Relaxed structures: Pnma Co2Si(101) on Ia-3 Y2O3(110)

5 cells of Co2Si(101) on 2 of Y2O3(110), with [11-1] along [1-1-1]; the film is strained by +4.9% and −2.5% in the plane and −0.9% along its normal. The learned potential PET-MAD placed the film on the substrate, for up to three pairs of terminations. DFT then relaxed up to 6 Å on each side of the interface, with the rest of the substrate held and the rest of the film rigid, and the same atoms of each slab alone.

The interface (120 Co, 120 O, 60 Si and 80 Y atoms), relaxed in r2SCAN+rVV10:
380
Lattice="9.167 0 0 3.0557 17.2855 0 0 0 43.2" pbc="T T F"
O 3.828 2.338 6.936
O 0.858 4.26 6.873
O 9.94 10.981 6.936
O 6.97 12.902 6.873
Y 4.315 0.217 7.062
O 6.652 5.924 7.092
O 2.449 6.985 7.134
Y 10.426 8.86 7.062
O 3.596 14.566 7.092
O 8.56 15.627 7.134
Y 1.542 2.227 7.241
Y 7.653 10.87 7.241
Y 4.61 6.529 7.269
Y 10.722 15.171 7.269
O 8.508 1.963 7.444
Y 7.928 4.171 7.416
O 5.452 10.606 7.444
Y 4.872 12.814 7.416
O 2.268 0.02 7.481
O 8.379 8.663 7.481
Y 1.724 5.346 8.583
Y 7.836 13.989 8.583
O 5.252 7.834 8.817
O 11.364 16.477 8.817
O 5.252 0.819 8.882
O 4.039 5.229 8.86
Y 7.452 7.266 8.893
O 2.197 9.462 8.882
O 10.151 13.872 8.86
Y 4.396 15.909 8.893
Y 4.409 2.998 8.972
Y 10.521 11.641 8.972
O 6.603 3.384 9.114
O 8.701 5.402 9.116
O 3.547 12.027 9.114
O 5.646 14.044 9.116
Y 7.477 1.26 9.22
O 2.087 3.108 9.159
Y 4.421 9.903 9.22
O 8.198 11.751 9.159
O 8.435 8.544 10.529
O 5.38 17.187 10.529
O 2.057 6.441 10.604
Y 4.379 6.633 10.65
O 8.169 15.084 10.604
Y 10.491 15.276 10.65
O 8.705 2.312 10.796
O 5.65 10.955 10.796
Y 4.58 0.002 10.882
Y 7.652 4.332 10.868
O 6.586 6.342 10.93
Y 10.691 8.645 10.882
Y 4.597 12.975 10.868
O 3.531 14.985 10.93
Y 1.736 2.026 11.099
O 4.054 2.213 11.1
Y 7.847 10.668 11.099
O 10.165 10.855 11.1
O 6.852 0.077 11.192
O 3.796 8.72 11.192
Y 7.838 7.422 12.489
Y 4.782 16.065 12.489
O 6.584 3.242 12.568
O 8.694 5.26 12.65
O 4.05 5.587 12.577
O 3.529 11.884 12.568
O 5.638 13.903 12.65
O 10.161 14.229 12.577
Y 7.838 1.361 12.732
Y 1.726 5.683 12.732
Y 4.782 10.004 12.732
Y 7.838 14.325 12.732
O 2.061 3.468 12.815
O 8.173 12.111 12.815
O 0.862 0.806 12.896
O 10.028 7.841 12.888
O 6.973 9.449 12.896
O 6.973 16.484 12.888
Y 4.385 3.381 12.976
Y 10.496 12.024 12.976
O 3.917 8.638 14.284
O 10.028 17.281 14.284
Y 7.441 4.462 14.36
O 6.838 6.713 14.366
Y 4.385 13.105 14.36
O 3.783 15.356 14.366
O 3.783 1.839 14.522
O 9.894 10.482 14.522
Y 1.528 2.161 14.604
Y 4.583 6.482 14.604
Y 7.639 10.803 14.604
Y 10.695 15.125 14.604
O 8.44 2.482 14.685
O 5.385 11.125 14.685
O 2.329 6.251 14.841
Y 1.726 8.502 14.847
O 8.44 14.893 14.841
Y 7.838 17.145 14.847
O 5.25 4.326 14.923
O 11.361 12.969 14.923
Y 7.838 0.94 16.232
Y 4.782 9.583 16.232
O 2.194 3.515 16.311
O 8.306 5.123 16.319
O 8.306 12.158 16.311
O 5.25 13.766 16.319
O 0.994 0.853 16.392
O 7.106 9.496 16.392
Y 4.385 2.96 16.475
Y 7.441 7.282 16.475
Y 10.496 11.603 16.475
Y 4.385 15.924 16.475
O 5.638 1.08 16.639
O 5.117 7.377 16.63
O 9.64 7.704 16.557
O 2.583 9.722 16.639
O 11.228 16.02 16.63
O 6.584 16.347 16.557
Y 1.329 5.542 16.718
Y 7.441 14.185 16.718
O 5.385 4.231 18.027
O 2.329 12.874 18.027
O 8.173 2.119 18.108
Y 1.329 2.301 18.103
O 5.117 10.761 18.108
Y 7.441 10.944 18.103
Y 4.583 0 18.346
Y 7.639 4.321 18.346
O 2.583 6.624 18.265
Y 1.528 8.643 18.346
Y 4.583 12.964 18.346
O 8.694 15.267 18.265
O 3.529 2.018 18.427
O 9.64 10.661 18.427
Y 4.782 6.342 18.589
O 7.106 6.524 18.584
Y 10.894 14.984 18.589
O 4.05 15.167 18.584
O 9.894 4.412 18.665
O 6.838 13.055 18.665
Y 4.785 3.098 19.998
O 7.092 9.861 19.993
Y 10.906 11.748 19.951
O 5.636 0.926 20.14
O 1.009 1.284 20.072
O 9.677 7.552 20.08
O 2.585 9.573 20.142
O 6.573 16.206 20.05
Y 7.838 1.371 20.202
Y 4.766 9.973 20.18
Y 7.848 14.339 20.205
Y 1.726 5.661 20.27
O 5.113 7.771 20.318
O 3.916 12.17 20.35
O 11.218 16.439 20.298
O 6.974 3.512 20.386
O 3.905 5.119 20.402
Y 7.452 7.681 20.404
O 10.032 13.769 20.384
Y 4.371 16.375 20.433
O 9.876 11.027 21.765
O 7.003 12.999 21.782
Y 4.373 0.119 21.852
O 3.803 2.348 21.879
O 0.886 4.307 21.872
O 6.855 6.134 21.935
Y 10.563 8.777 21.901
Y 7.649 10.812 21.929
O 3.751 14.844 21.979
Y 10.658 15.131 22.13
O 8.434 15.448 22.132
Y 1.548 2.174 22.156
Y 4.585 6.427 22.188
O 5.411 10.633 22.226
O 8.469 1.89 22.296
O 2.342 6.777 22.273
O 8.361 8.694 22.323
Y 4.774 12.867 22.286
O 2.171 0.003 22.426
Y 7.8 4.12 22.445
Y 7.523 7.285 23.704
O 5.366 7.871 23.744
Y 7.853 13.966 23.693
O 5.287 0.637 23.818
O 2.296 9.644 23.811
Y 10.514 11.662 23.804
O 10.044 13.797 23.801
O 4.171 5.024 23.888
Y 1.757 5.194 23.852
O 3.511 12.191 23.926
Y 4.272 15.967 23.864
O 11.291 16.352 23.936
Y 4.365 2.788 24.037
O 8.616 5.423 24.033
Y 4.436 9.922 24.045
O 8.096 11.614 23.955
O 5.646 14.182 24.005
Y 7.463 1.115 24.071
O 6.582 3.165 24.077
O 2.143 3.012 24.189
Si 7.673 11.3 25.548
Co 5.3 0.211 25.677
Co 4.792 5.25 25.743
Si 5.53 13.96 25.736
Co 5.676 7.443 25.756
Co 3.393 12.806 25.843
Co 9.997 13.907 25.753
Co 2.137 10.25 25.933
Co 6.55 2.902 26.049
Co 7.592 5.416 26.028
Co 3.318 7.143 26.002
Co 10.937 16.353 26.035
Si 1.566 0.416 26.267
Co 2.16 2.721 26.273
Si 9.315 3.905 26.294
Co 6.636 9.462 26.299
Co 8.877 1.688 26.391
Si 8.121 7.598 26.447
Co 4.288 9.388 26.522
Co 5.61 11.738 26.474
Co 4.014 15.408 26.518
Co 10.012 6.097 26.635
Si 1.535 8.274 26.617
Co 8.958 9.714 26.57
Co 7.571 13.31 26.581
Co 6.369 16.198 26.57
Si 8.66 15.479 26.703
Si 9.906 11.949 26.776
Si 4.375 1.784 26.882
Si 2.876 5.071 26.868
Si 6.977 0.831 27.283
Si 11.371 14.509 27.443
Si 5.989 4.449 27.539
Si 3.481 11.26 27.541
Si 4.624 7.649 27.789
Co 4.442 13.525 27.923
Co 8.026 3.367 27.998
Co 6.75 6.763 27.992
Co 3.176 17.135 27.97
Co 2.652 0.883 28.22
Co 3.691 3.448 28.206
Co 5.623 10.222 28.198
Co 8.126 11.31 28.218
Co 9.285 13.756 28.191
Co 8.012 17.215 28.163
Co 1.333 4.266 28.317
Co 2.469 6.887 28.299
Co 10.512 10.319 28.26
Co 9.339 7.822 28.387
Co 7.014 14.786 28.404
Si 0.765 2.079 28.452
Si 8.662 5.57 28.476
Si 7.498 9.051 28.512
Si 5.067 15.911 28.521
Co 5.894 2.355 28.645
Si 6.317 12.523 28.562
Co 10.204 16.162 28.611
Co 4.627 5.684 28.794
Co 2.288 12.686 28.82
Co 3.484 9.287 28.867
Co 8.03 1.281 29.506
Co 3.185 15.077 29.523
Co 6.836 4.731 29.649
Co 5.68 8.214 29.707
Co 4.43 11.704 29.68
Si 4.092 1.54 29.913
Si 9.583 11.909 29.912
Si 2.81 4.97 29.973
Si 1.653 8.468 30.005
Si 8.422 15.414 29.983
Co 1.085 0.213 30.139
Co 2.205 2.729 30.128
Co 10.147 6.226 30.148
Co 8.956 9.703 30.136
Co 5.405 14.068 30.142
Co 9.019 3.653 30.176
Co 7.817 7.114 30.181
Co 6.652 10.623 30.211
Co 7.772 13.167 30.166
Co 6.513 16.618 30.153
Co 5.921 0.317 30.414
Co 4.663 3.726 30.448
Co 10.198 14.138 30.445
Co 3.474 7.205 30.472
Co 2.238 10.687 30.492
Si 11.153 16.593 30.71
Si 6.863 2.747 30.753
Si 5.655 6.218 30.799
Si 4.474 9.723 30.826
Si 3.237 13.184 30.823
Si 0.501 1.954 31.52
Si 8.445 5.412 31.52
Si 7.223 8.869 31.52
Si 6.001 12.326 31.52
Si 4.779 15.783 31.52
Co 2.727 0.996 31.864
Co 1.505 4.453 31.864
Co 9.45 7.91 31.864
Co 8.227 11.367 31.864
Co 7.005 14.824 31.864
Co 7.515 1.063 32.156
Co 5.196 2.001 32.203
Co 6.292 4.521 32.156
Co 3.973 5.458 32.203
Co 5.07 7.978 32.156
Co 2.751 8.915 32.203
Co 3.848 11.435 32.156
Co 10.696 12.372 32.203
Co 11.793 14.892 32.156
Co 9.474 15.829 32.203
Si 3.338 3.23 32.349
Si 2.115 6.687 32.349
Si 10.06 10.144 32.349
Si 8.838 13.602 32.349
Si 7.616 17.059 32.349
Co 8.476 3.442 32.659
Co 7.253 6.899 32.659
Co 6.031 10.356 32.659
Co 4.809 13.813 32.659
Co 3.587 17.27 32.659
Co 1.514 2.451 33.516
Co 9.459 5.908 33.516
Co 8.236 9.366 33.516
Co 7.014 12.823 33.516
Co 5.792 16.28 33.516
Si 6.657 2.65 33.877
Si 5.435 6.107 33.877
Si 4.213 9.565 33.877
Si 2.991 13.022 33.877
Si 10.935 16.479 33.877
Co 6.011 0.416 34.031
Co 4.788 3.873 34.031
Co 3.566 7.33 34.031
Co 2.344 10.787 34.031
Co 10.288 14.244 34.031
Co 3.683 1.372 34.08
Co 2.461 4.829 34.08
Co 10.405 8.286 34.08
Co 9.183 11.743 34.08
Co 7.961 15.2 34.08
Co 8.516 1.421 34.327
Co 7.294 4.878 34.327
Co 6.072 8.336 34.327
Co 4.849 11.793 34.327
Co 3.627 15.25 34.327
Si 1.484 0.471 34.653
Si 9.429 3.928 34.653
Si 8.206 7.385 34.653
Si 6.984 10.842 34.653
Si 5.762 14.299 34.653
Si 3.249 3.18 35.598
Si 2.027 6.637 35.598
Si 9.972 10.094 35.598
Si 8.75 13.551 35.598
Si 7.527 17.008 35.598
Co 5.292 2.087 35.79
Co 4.069 5.544 35.79
Co 2.847 9.002 35.79
Co 10.792 12.459 35.79
Co 9.57 15.916 35.79
Co 0.946 2.254 35.976
Co 7.751 3.049 36.013
Co 8.891 5.711 35.976
Co 6.529 6.506 36.013
Co 7.669 9.168 35.976
Co 5.307 9.963 36.013
Co 6.446 12.626 35.976
Co 4.085 13.42 36.013
Co 5.224 16.083 35.976
Co 12.029 16.877 36.013
Si 7.144 0.848 36.121
Si 5.922 4.305 36.121
Si 4.7 7.762 36.121
Si 3.478 11.219 36.121
Si 11.422 14.676 36.121
Co 2.878 1.051 36.355
Co 1.656 4.508 36.355
Co 9.601 7.965 36.355
Co 8.379 11.422 36.355
Co 7.157 14.88 36.355

The strained slab of Pnma Co2Si(101) alone (120 Co and 60 Si atoms), relaxed in r2SCAN+rVV10:
180
Lattice="9.167 0 0 3.0557 17.2855 0 0 0 24" pbc="T T F"
Co 5.801 0.277 6.804
Co 4.579 3.735 6.803
Co 3.356 7.192 6.803
Co 2.134 10.649 6.803
Co 10.079 14.107 6.804
Si 1.516 0.462 6.964
Si 9.462 3.919 6.964
Si 8.239 7.377 6.964
Si 7.016 10.833 6.965
Si 5.795 14.291 6.964
Co 8.843 1.705 7.146
Co 7.621 5.162 7.146
Co 6.399 8.619 7.146
Co 5.177 12.077 7.146
Co 3.955 15.533 7.146
Co 6.465 2.516 7.176
Co 5.243 5.974 7.176
Co 4.021 9.431 7.176
Co 2.799 12.888 7.176
Co 10.743 16.345 7.176
Co 2.112 2.669 7.384
Co 10.057 6.126 7.384
Co 8.834 9.583 7.384
Co 7.612 13.04 7.384
Co 6.39 16.498 7.384
Si 4.133 1.572 7.492
Si 2.91 5.029 7.491
Si 1.688 8.486 7.491
Si 9.634 11.944 7.493
Si 8.409 15.399 7.49
Si 7.169 0.852 8.512
Si 5.946 4.309 8.512
Si 4.724 7.766 8.513
Si 3.502 11.223 8.512
Si 11.447 14.681 8.513
Co 8.079 3.324 8.807
Co 6.856 6.781 8.807
Co 5.634 10.238 8.807
Co 4.412 13.695 8.807
Co 3.19 17.152 8.807
Co 2.647 0.886 9.137
Co 3.735 3.396 9.065
Co 1.425 4.343 9.137
Co 2.513 6.853 9.065
Co 9.37 7.8 9.137
Co 10.458 10.31 9.065
Co 8.147 11.257 9.137
Co 9.235 13.768 9.065
Co 6.925 14.714 9.137
Co 8.013 17.224 9.065
Si 0.777 2.103 9.276
Si 8.722 5.56 9.276
Si 7.5 9.018 9.276
Si 6.278 12.475 9.276
Si 5.055 15.932 9.276
Co 5.916 2.326 9.651
Co 4.694 5.783 9.651
Co 3.471 9.24 9.651
Co 2.249 12.697 9.651
Co 10.194 16.154 9.651
Co 8.128 1.313 10.499
Co 6.906 4.77 10.499
Co 5.684 8.227 10.499
Co 4.462 11.684 10.499
Co 3.24 15.141 10.499
Si 4.09 1.536 10.79
Si 2.868 4.994 10.79
Si 1.646 8.451 10.79
Si 9.59 11.908 10.79
Si 8.368 15.365 10.79
Co 1.136 0.23 10.992
Co 2.229 2.762 10.966
Co 9.08 3.687 10.992
Co 10.174 6.219 10.966
Co 7.858 7.144 10.992
Co 8.952 9.676 10.966
Co 6.636 10.602 10.992
Co 7.73 13.133 10.966
Co 5.413 14.059 10.992
Co 6.507 16.59 10.966
Co 5.913 0.302 11.304
Co 4.691 3.759 11.304
Co 3.469 7.216 11.304
Co 2.246 10.673 11.304
Co 10.191 14.13 11.304
Si 6.908 2.791 11.641
Si 5.686 6.248 11.641
Si 4.464 9.705 11.641
Si 3.241 13.162 11.641
Si 11.186 16.619 11.641
Si 0.51 1.956 12.357
Si 8.454 5.413 12.357
Si 7.232 8.87 12.357
Si 6.01 12.328 12.357
Si 4.788 15.785 12.357
Co 2.736 0.997 12.701
Co 1.514 4.455 12.701
Co 9.459 7.912 12.701
Co 8.236 11.369 12.701
Co 7.014 14.826 12.701
Co 7.524 1.065 12.993
Co 5.205 2.003 13.04
Co 6.301 4.522 12.993
Co 3.982 5.46 13.04
Co 5.079 7.98 12.993
Co 2.76 8.917 13.04
Co 3.857 11.437 12.993
Co 10.705 12.374 13.04
Co 2.635 14.894 12.993
Co 9.483 15.831 13.04
Si 3.347 3.232 13.186
Si 2.124 6.689 13.186
Si 10.069 10.146 13.186
Si 8.847 13.603 13.186
Si 7.625 17.061 13.186
Co 8.485 3.444 13.496
Co 7.262 6.901 13.496
Co 6.04 10.358 13.496
Co 4.818 13.815 13.496
Co 3.596 17.272 13.496
Co 1.523 2.453 14.353
Co 9.468 5.91 14.353
Co 8.245 9.367 14.353
Co 7.023 12.825 14.353
Co 5.801 16.282 14.353
Si 6.666 2.652 14.714
Si 5.444 6.109 14.714
Si 4.222 9.566 14.714
Si 2.999 13.024 14.714
Si 10.944 16.481 14.714
Co 6.019 0.418 14.868
Co 3.692 1.374 14.917
Co 4.797 3.875 14.868
Co 2.47 4.831 14.917
Co 3.575 7.332 14.868
Co 10.414 8.288 14.917
Co 2.353 10.789 14.868
Co 9.192 11.745 14.917
Co 10.297 14.246 14.868
Co 7.97 15.202 14.917
Co 8.525 1.423 15.164
Co 7.303 4.88 15.164
Co 6.081 8.338 15.164
Co 4.858 11.795 15.164
Co 3.636 15.252 15.164
Si 1.493 0.473 15.49
Si 9.438 3.93 15.49
Si 8.215 7.387 15.49
Si 6.993 10.844 15.49
Si 5.771 14.301 15.49
Si 3.258 3.182 16.435
Si 2.036 6.639 16.435
Si 9.981 10.096 16.435
Si 8.759 13.553 16.435
Si 7.536 17.01 16.435
Co 5.301 2.089 16.627
Co 4.078 5.546 16.627
Co 2.856 9.003 16.627
Co 10.801 12.46 16.627
Co 9.579 15.918 16.627
Co 0.955 2.256 16.813
Co 8.9 5.713 16.813
Co 7.678 9.17 16.813
Co 6.455 12.627 16.813
Co 5.233 16.085 16.813
Co 7.76 3.05 16.85
Co 6.538 6.508 16.85
Co 5.316 9.965 16.85
Co 4.093 13.422 16.85
Co 12.038 16.879 16.85
Si 7.153 0.85 16.958
Si 5.931 4.307 16.958
Si 4.709 7.764 16.958
Si 3.486 11.221 16.958
Si 11.431 14.678 16.958
Co 2.888 1.053 17.192
Co 1.665 4.51 17.192
Co 9.61 7.967 17.192
Co 8.388 11.424 17.192
Co 7.166 14.881 17.192

The interface (120 Co, 120 O, 60 Si and 80 Y atoms), relaxed in r2SCAN+rVV10:
380
Lattice="9.167 0 0 3.0557 17.2855 0 0 0 43.2" pbc="T T F"
O 3.828 2.338 6.825
O 0.858 4.26 6.761
O 9.94 10.981 6.825
O 6.97 12.902 6.761
Y 4.315 0.217 6.95
O 6.652 5.924 6.98
O 2.449 6.985 7.022
Y 10.426 8.86 6.95
O 3.596 14.566 6.98
O 8.56 15.627 7.022
Y 1.542 2.227 7.13
Y 7.653 10.87 7.13
Y 4.61 6.529 7.157
Y 10.722 15.171 7.157
O 8.508 1.963 7.332
Y 7.928 4.171 7.304
O 5.452 10.606 7.332
Y 4.872 12.814 7.304
O 2.268 0.02 7.369
O 8.379 8.663 7.369
Y 1.724 5.346 8.471
Y 7.836 13.989 8.471
O 4.039 5.229 8.748
O 5.252 7.834 8.706
O 10.151 13.872 8.748
O 11.364 16.477 8.706
O 5.252 0.819 8.77
Y 7.452 7.266 8.781
O 2.197 9.462 8.77
Y 4.396 15.909 8.781
Y 4.409 2.998 8.86
Y 10.521 11.641 8.86
O 2.087 3.108 9.047
O 6.603 3.384 9.002
O 8.701 5.402 9.004
O 8.198 11.751 9.047
O 3.547 12.027 9.002
O 5.646 14.044 9.004
Y 7.477 1.26 9.108
Y 4.421 9.903 9.108
O 8.435 8.544 10.417
O 5.38 17.187 10.417
O 2.057 6.441 10.492
Y 4.379 6.633 10.538
O 8.169 15.084 10.492
Y 10.491 15.276 10.538
O 8.705 2.312 10.684
O 5.65 10.955 10.684
Y 4.58 0.002 10.77
Y 7.652 4.332 10.756
O 6.586 6.342 10.819
Y 10.691 8.645 10.77
Y 4.597 12.975 10.756
O 3.531 14.985 10.819
Y 1.736 2.026 10.987
O 4.054 2.213 10.988
Y 7.847 10.668 10.987
O 10.165 10.855 10.988
O 6.852 0.077 11.08
O 3.796 8.72 11.08
Y 7.838 7.422 12.377
Y 4.782 16.065 12.377
O 6.584 3.242 12.457
O 8.694 5.26 12.538
O 4.05 5.587 12.465
O 3.529 11.884 12.457
O 5.638 13.903 12.538
O 10.161 14.229 12.465
Y 7.838 1.361 12.62
Y 1.726 5.683 12.62
Y 4.782 10.004 12.62
Y 7.838 14.325 12.62
O 2.061 3.468 12.703
O 8.173 12.111 12.703
O 0.862 0.806 12.784
O 10.028 7.841 12.776
O 6.973 9.449 12.784
O 6.973 16.484 12.776
Y 4.385 3.381 12.864
Y 10.496 12.024 12.864
Y 7.441 4.462 14.248
O 3.917 8.638 14.172
Y 4.385 13.105 14.248
O 10.028 17.281 14.172
O 6.838 6.713 14.254
O 3.783 15.356 14.254
O 3.783 1.839 14.41
O 9.894 10.482 14.41
Y 1.528 2.161 14.492
Y 4.583 6.482 14.492
Y 7.639 10.803 14.492
Y 10.695 15.125 14.492
O 8.44 2.482 14.573
O 5.385 11.125 14.573
O 2.329 6.251 14.73
Y 1.726 8.502 14.735
O 8.44 14.893 14.73
Y 7.838 17.145 14.735
O 5.25 4.326 14.811
O 11.361 12.969 14.811
Y 7.838 0.94 16.12
Y 4.782 9.583 16.12
O 2.194 3.515 16.199
O 8.306 5.123 16.207
O 8.306 12.158 16.199
O 5.25 13.766 16.207
O 0.994 0.853 16.28
O 7.106 9.496 16.28
Y 4.385 2.96 16.363
Y 7.441 7.282 16.363
O 9.64 7.704 16.445
Y 10.496 11.603 16.363
Y 4.385 15.924 16.363
O 6.584 16.347 16.445
O 5.638 1.08 16.527
O 5.117 7.377 16.518
O 2.583 9.722 16.527
O 11.228 16.02 16.518
Y 1.329 5.542 16.606
Y 7.441 14.185 16.606
O 5.385 4.231 17.915
O 2.329 12.874 17.915
O 8.173 2.119 17.996
Y 1.329 2.301 17.991
O 5.117 10.761 17.996
Y 7.441 10.944 17.991
Y 4.583 0 18.234
Y 7.639 4.321 18.234
O 2.583 6.624 18.153
Y 1.528 8.643 18.234
Y 4.583 12.964 18.234
O 8.694 15.267 18.153
O 3.529 2.018 18.316
O 9.64 10.661 18.316
Y 4.782 6.342 18.477
O 7.106 6.524 18.472
Y 10.894 14.984 18.477
O 4.05 15.167 18.472
O 9.894 4.412 18.553
O 6.838 13.055 18.553
O 1.002 1.28 19.949
Y 4.758 3.105 19.851
Y 10.893 11.743 19.858
O 6.579 16.202 19.932
O 5.643 0.928 20.011
O 9.637 7.589 19.986
O 7.095 9.944 19.981
Y 7.839 1.343 20.058
Y 1.705 5.691 20.149
O 5.142 7.786 20.113
O 2.568 9.577 20.081
Y 4.776 10.016 20.095
Y 7.851 14.307 20.1
O 3.869 5.117 20.212
O 3.893 12.192 20.238
O 11.218 16.439 20.181
O 6.966 3.518 20.288
O 10.042 13.767 20.282
Y 4.375 16.364 20.321
Y 7.423 7.741 20.352
Y 4.37 0.07 21.673
O 3.766 2.266 21.673
O 9.813 11.038 21.694
O 6.939 13.069 21.695
O 0.792 4.378 21.838
Y 10.463 8.773 21.785
O 3.762 14.882 21.866
Y 1.527 2.166 22.022
O 6.966 6.141 21.98
Y 4.57 6.49 21.968
Y 7.559 10.906 22.037
Y 10.687 15.146 21.99
O 8.463 15.451 21.987
O 8.476 1.881 22.138
O 2.337 6.851 22.083
O 5.356 10.754 22.134
Y 7.754 4.094 22.233
Y 4.709 12.908 22.242
O 2.195 0.009 22.297
O 8.305 8.745 22.304
O 5.36 8.136 23.147
O 3.998 4.881 23.265
Y 7.7 14.089 23.636
O 5.392 0.432 23.737
Y 4.357 2.851 23.716
Y 1.874 5.227 23.701
Y 7.358 7.468 23.741
Y 10.304 11.692 23.724
O 11.372 16.37 23.733
O 6.565 3.1 23.801
O 3.335 12.12 23.768
O 10.069 13.893 23.787
Y 4.383 15.974 23.805
Y 7.542 1.107 23.934
O 2.079 9.623 23.919
Y 4.348 9.904 23.856
O 5.563 14.137 23.994
O 2.043 2.946 24.07
O 8.031 11.946 24.056
O 9.219 6.385 24.697
Si 8.246 17.055 25.318
Si 10.145 13.89 25.514
Si 1.961 9.87 25.674
Co 3.187 12.789 25.737
Co 6.603 2.89 25.841
Si 3.418 7.054 25.767
Co 11.205 16.238 25.756
Co 5.517 13.762 25.898
Co 2.306 2.761 25.997
Co 8.051 12.631 26.013
Co 5.535 5.92 26.122
Co 1.233 6.209 26.249
Co 6.413 16.154 26.203
Co 9.146 3.398 26.315
Co 8.109 6.923 26.286
Co 4.232 9.225 26.268
Co 6.8 10.282 26.27
Co 1.357 0.056 26.367
Si 4.447 3.332 26.378
Co 9.084 9.392 26.399
Si 7.439 4.799 26.534
Si 6.225 8.123 26.501
Si 4.973 11.564 26.459
Si 3.771 15.052 26.525
Co 4.24 1.201 26.646
Si 8.548 1.222 26.581
Co 10.24 11.803 26.639
Co 8.841 15.276 26.564
Co 3.412 5.134 26.902
Co 2.183 8.321 27.131
Co 6.573 0.354 27.215
Co 11.048 14.267 27.541
Co 3.125 10.83 27.629
Si 6.979 14.399 27.575
Si 1.54 4.155 27.77
Co 4.407 7.355 27.801
Si 8.301 11.073 27.812
Co 5.679 4.137 27.912
Si 9.439 7.581 28.012
Co 6.43 12.269 28.044
Co 4.093 13.223 28.026
Si 2.68 0.648 28.083
Co 0.897 1.958 28.12
Co 7.668 2.772 28.141
Co 11.929 16.649 28.107
Co 8.898 5.349 28.173
Co 6.628 6.406 28.175
Co 7.623 8.835 28.219
Co 5.372 9.808 28.203
Co 5.153 15.687 28.208
Co 8.836 13.284 28.325
Co 3.365 2.907 28.397
Co 7.574 16.626 28.356
Si 5.483 1.866 28.53
Co 2.115 6.316 28.532
Co 10.094 9.896 28.492
Si 9.774 15.763 28.625
Si 11.062 12.34 28.723
Si 3.268 8.958 28.934
Si 4.302 5.418 28.969
Si 8.364 1.114 29.508
Si 7.207 4.588 29.543
Si 4.72 11.558 29.474
Si 3.414 14.918 29.478
Si 5.898 8.047 29.56
Co 9.339 3.571 29.835
Co 6.955 10.583 29.83
Co 5.689 13.947 29.796
Co 1.349 0.128 29.862
Co 8.139 7.056 29.881
Co 6.211 0.238 30.045
Co 3.901 1.138 30.143
Co 10.464 14.063 30.1
Co 4.978 3.605 30.183
Co 2.632 4.533 30.2
Co 3.751 7.172 30.214
Co 1.441 8.074 30.161
Co 2.544 10.686 30.153
Co 9.391 11.567 30.162
Co 8.182 14.994 30.158
Si 2.015 2.336 30.336
Si 7.539 12.785 30.317
Si 6.302 16.194 30.342
Si 9.967 5.809 30.377
Si 8.749 9.308 30.37
Co 7.161 2.593 30.686
Co 5.935 6.054 30.68
Co 4.729 9.592 30.689
Co 3.504 13.008 30.665
Co 11.414 16.421 30.665
Co 9.34 1.575 31.525
Co 8.118 5.033 31.525
Co 6.896 8.49 31.525
Co 5.673 11.947 31.525
Co 4.451 15.404 31.525
Si 5.333 1.81 31.852
Si 4.111 5.267 31.852
Si 2.888 8.724 31.852
Si 10.833 12.181 31.852
Si 9.611 15.638 31.852
Co 2.376 0.504 32.037
Co 3.476 3.036 32.029
Co 1.154 3.961 32.037
Co 2.254 6.493 32.029
Co 9.099 7.419 32.037
Co 10.199 9.95 32.029
Co 7.876 10.876 32.037
Co 8.977 13.408 32.029
Co 6.654 14.333 32.037
Co 7.754 16.865 32.029
Co 7.159 0.584 32.364
Co 5.937 4.041 32.364
Co 4.715 7.498 32.364
Co 3.493 10.956 32.364
Co 11.437 14.413 32.364
Si 8.173 3.082 32.681
Si 6.951 6.539 32.681
Si 5.729 9.996 32.681
Si 4.506 13.453 32.681
Si 3.284 16.91 32.681
Si 1.759 2.226 33.368
Si 9.704 5.683 33.368
Si 8.481 9.14 33.368
Si 7.259 12.597 33.368
Si 6.037 16.055 33.368
Co 3.994 1.269 33.747
Co 2.771 4.726 33.747
Co 1.549 8.183 33.747
Co 9.494 11.64 33.747
Co 8.271 15.097 33.747
Co 8.761 1.339 34.059
Co 6.478 2.302 34.083
Co 7.539 4.797 34.059
Co 5.256 5.759 34.083
Co 6.317 8.254 34.059
Co 4.034 9.217 34.083
Co 5.095 11.711 34.059
Co 2.812 12.674 34.083
Co 3.872 15.168 34.059
Co 10.756 16.131 34.083
Si 5.83 0.041 34.294
Si 4.608 3.498 34.294
Si 3.385 6.956 34.294
Si 2.163 10.413 34.294
Si 10.108 13.87 34.294
Co 1.761 0.247 34.525
Co 9.706 3.704 34.525
Co 8.484 7.161 34.525
Co 7.262 10.618 34.525
Co 6.039 14.075 34.525
Co 2.741 2.699 35.364
Co 1.519 6.156 35.364
Co 9.463 9.613 35.364
Co 8.241 13.07 35.364
Co 7.019 16.527 35.364
Si 7.902 2.96 35.818
Si 6.68 6.418 35.818
Si 5.457 9.875 35.818
Si 4.235 13.332 35.818
Si 3.013 16.789 35.818
Co 7.293 0.764 35.877
Co 4.943 1.582 35.859
Co 6.071 4.221 35.877
Co 3.721 5.039 35.859
Co 4.849 7.678 35.877
Co 2.499 8.496 35.859
Co 3.627 11.135 35.877
Co 10.444 11.953 35.859
Co 11.571 14.592 35.877
Co 9.221 15.41 35.859
Co 0.656 1.746 36.169
Co 8.601 5.203 36.169
Co 7.379 8.66 36.169
Co 6.157 12.117 36.169
Co 4.934 15.574 36.169
Si 2.824 0.769 36.458
Si 1.602 4.226 36.458
Si 9.546 7.684 36.458
Si 8.324 11.141 36.458
Si 7.102 14.598 36.458
